Relaxed point defects in TaSi2 (P6422)

Each is one defect in a periodic cell, named by the atoms that it adds and removes. Nearby atoms may have rearranged, and its site needn't be the most stable one. Unless it was free, the lattice is the bulk crystal's, which may come from another functional.

W in place of one Ta atom (Si48Ta23W), relaxed in r2SCAN:
72
Lattice="4.7795 8.2783 0 4.7795 -8.2783 0 0 0 -13.1106" pbc="T T T"
Si 4.767 1.312 -13.105
Si 4.792 6.967 -13.105
Ta 3.596 -6.212 -10.932
Si 6.037 -4.798 -10.931
Si 3.522 -3.48 -10.931
Ta 5.963 -2.066 -10.932
Si 8.427 -0.655 -10.928
Si 3.63 -0.645 -10.941
Si 1.149 0.645 -10.941
Si 5.912 0.655 -10.928
Ta 3.592 2.077 -10.921
Si 6.029 3.483 -10.925
Si 3.53 4.795 -10.925
Ta 5.967 6.202 -10.921
Si 3.527 -4.797 -8.743
Si 6.032 -3.481 -8.743
Ta 3.583 -2.068 -8.746
Si 1.138 -0.655 -8.742
Si 5.914 -0.656 -8.743
Si 3.641 0.655 -8.742
Si 8.425 0.656 -8.743
Ta 1.197 2.068 -8.746
Ta 5.972 2.068 -8.743
Si 3.525 3.483 -8.738
Si 6.034 4.795 -8.738
Ta 3.587 6.21 -8.743
Si 4.781 -6.965 -6.556
Ta 4.779 -4.139 -6.556
Si 2.39 -2.824 -6.555
Si 7.169 -2.824 -6.555
Si 4.778 -1.313 -6.556
Ta 2.39 0 -6.555
Ta 7.169 0 -6.555
Si 4.778 1.313 -6.554
Si 2.39 2.824 -6.555
Si 7.169 2.824 -6.555
Ta 4.779 4.139 -6.554
Si 4.781 6.965 -6.554
Ta 3.587 -6.21 -4.368
Si 6.034 -4.795 -4.372
Si 3.525 -3.483 -4.372
Ta 1.197 -2.068 -4.365
Ta 5.972 -2.068 -4.368
Si 3.641 -0.655 -4.368
Si 8.425 -0.656 -4.368
Si 1.138 0.655 -4.368
Si 5.914 0.656 -4.368
Ta 3.583 2.068 -4.365
Si 6.032 3.481 -4.367
Si 3.527 4.797 -4.367
Ta 5.967 -6.202 -2.19
Si 3.53 -4.795 -2.186
Si 6.029 -3.483 -2.186
Ta 3.592 -2.077 -2.19
Si 5.912 -0.655 -2.183
Si 1.149 -0.645 -2.169
Si 3.63 0.645 -2.169
Si 8.427 0.655 -2.183
Ta 5.963 2.066 -2.179
Si 3.522 3.48 -2.18
Si 6.037 4.798 -2.18
Ta 3.596 6.212 -2.179
Si 4.792 -6.967 -0.005
Ta 4.779 -4.139 0
Si 2.39 -2.808 0
Si 7.169 -2.826 0
Si 4.767 -1.312 -0.005
W 2.39 0 0
Ta 7.169 0 0
Si 2.39 2.808 0
Si 7.169 2.826 0
Ta 4.779 4.139 0

One Ta vacancy (Si48Ta23), relaxed in r2SCAN:
71
Lattice="4.7795 8.2783 0 4.7795 -8.2783 0 0 0 -13.1106" pbc="T T T"
Ta 4.779 -4.139 -13.105
Si 4.718 1.256 -13.096
Si 4.841 7.022 -13.096
Si 3.492 -0.641 -11.014
Si 1.288 0.641 -11.014
Ta 3.612 -6.217 -10.937
Si 6.036 -4.804 -10.931
Si 3.523 -3.475 -10.931
Ta 5.947 -2.061 -10.937
Si 8.413 -0.665 -10.919
Si 5.926 0.665 -10.919
Ta 3.59 2.085 -10.902
Si 6.04 3.47 -10.937
Si 3.519 4.808 -10.937
Ta 5.969 6.193 -10.902
Si 1.137 -0.641 -8.753
Si 3.643 0.641 -8.753
Si 3.531 -4.804 -8.746
Si 6.028 -3.475 -8.746
Ta 3.583 -2.066 -8.743
Ta 8.362 -2.069 -8.737
Si 5.902 -0.657 -8.743
Si 8.437 0.657 -8.743
Ta 1.197 2.066 -8.743
Ta 5.977 2.069 -8.737
Si 3.526 3.483 -8.734
Si 6.033 4.795 -8.734
Si 4.787 -6.964 -6.551
Ta 4.779 -4.139 -6.556
Si 2.39 -2.824 -6.555
Si 7.169 -2.828 -6.555
Si 4.772 -1.314 -6.551
Ta 2.39 0 -6.555
Ta 7.169 0 -6.555
Si 4.772 1.314 -6.559
Si 2.39 2.824 -6.555
Si 7.169 2.828 -6.555
Ta 4.779 4.139 -6.554
Si 4.787 6.964 -6.559
Si 6.033 -4.795 -4.377
Si 3.526 -3.483 -4.377
Ta 1.197 -2.066 -4.368
Ta 5.977 -2.069 -4.374
Si 8.437 -0.657 -4.368
Si 3.643 -0.641 -4.357
Si 1.137 0.641 -4.357
Si 5.902 0.657 -4.368
Ta 3.583 2.066 -4.368
Ta 8.362 2.069 -4.374
Si 6.028 3.475 -4.364
Si 3.531 4.804 -4.364
Ta 5.969 -6.193 -2.209
Si 3.519 -4.808 -2.174
Si 6.04 -3.47 -2.174
Ta 3.59 -2.085 -2.209
Si 5.926 -0.665 -2.191
Si 8.413 0.665 -2.191
Ta 5.947 2.061 -2.174
Si 3.523 3.475 -2.18
Si 6.036 4.804 -2.18
Ta 3.612 6.217 -2.174
Si 1.288 -0.641 -2.097
Si 3.492 0.641 -2.097
Si 4.841 -7.022 -0.014
Si 2.39 -2.795 0
Si 7.169 -2.823 0
Si 4.718 -1.256 -0.014
Ta 7.169 0 0
Si 2.39 2.795 0
Si 7.169 2.823 0
Ta 4.779 4.139 -0.006

One Si vacancy (Si47Ta24), relaxed in r2SCAN:
71
Lattice="4.7795 8.2783 0 4.7795 -8.2783 0 0 0 -13.1106" pbc="T T T"
Si 7.185 -2.829 -13.109
Ta 2.425 -0.007 -13.109
Si 2.272 2.742 -13.094
Si 8.442 -0.623 -10.968
Si 1.093 0.696 -11
Si 5.981 -4.846 -10.949
Si 3.519 -3.481 -10.923
Ta 5.973 -2.076 -10.932
Si 3.622 -0.653 -10.913
Si 5.908 0.657 -10.924
Ta 3.581 2.07 -10.92
Ta 8.343 2.063 -10.884
Si 6.048 3.475 -10.944
Si 3.519 4.788 -10.932
Ta 5.962 6.2 -10.925
Si 1.145 -0.635 -8.772
Si 3.537 -4.801 -8.739
Si 6.035 -3.489 -8.749
Ta 3.582 -2.069 -8.736
Si 5.918 -0.663 -8.743
Si 3.643 0.656 -8.741
Si 8.424 0.65 -8.736
Ta 1.197 2.069 -8.729
Ta 5.988 2.069 -8.742
Si 3.528 3.483 -8.742
Si 6.029 4.791 -8.742
Ta 3.593 6.207 -8.748
Si 4.779 -6.973 -6.555
Ta 4.779 -4.142 -6.555
Si 2.387 -2.824 -6.551
Si 7.172 -2.824 -6.56
Si 4.779 -1.313 -6.555
Ta 2.391 0 -6.557
Ta 7.168 0 -6.553
Si 4.779 1.317 -6.555
Si 2.391 2.83 -6.553
Si 7.168 2.83 -6.557
Ta 4.779 4.143 -6.555
Si 4.779 6.966 -6.555
Si 6.022 -4.801 -4.371
Si 3.524 -3.489 -4.362
Ta 5.977 -2.069 -4.374
Si 3.641 -0.663 -4.368
Si 1.135 0.65 -4.374
Si 5.916 0.656 -4.369
Ta 3.571 2.069 -4.369
Ta 8.362 2.069 -4.382
Si 6.031 3.483 -4.369
Si 3.53 4.791 -4.368
Ta 5.966 6.207 -4.362
Si 8.414 -0.635 -4.339
Si 3.578 -4.846 -2.162
Si 6.04 -3.481 -2.187
Ta 3.586 -2.076 -2.179
Si 5.937 -0.653 -2.197
Si 3.651 0.657 -2.187
Ta 1.216 2.063 -2.226
Ta 5.978 2.07 -2.19
Si 3.511 3.475 -2.166
Si 6.04 4.788 -2.178
Ta 3.597 6.2 -2.185
Si 1.117 -0.623 -2.143
Si 8.466 0.696 -2.11
Ta 4.779 -4.065 0
Si 2.374 -2.829 -0.002
Si 4.779 -1.285 0
Ta 7.134 -0.007 -0.001
Si 4.779 1.341 0
Si 7.287 2.742 -0.017
Ta 4.779 4.141 0
Si 4.779 7.056 0
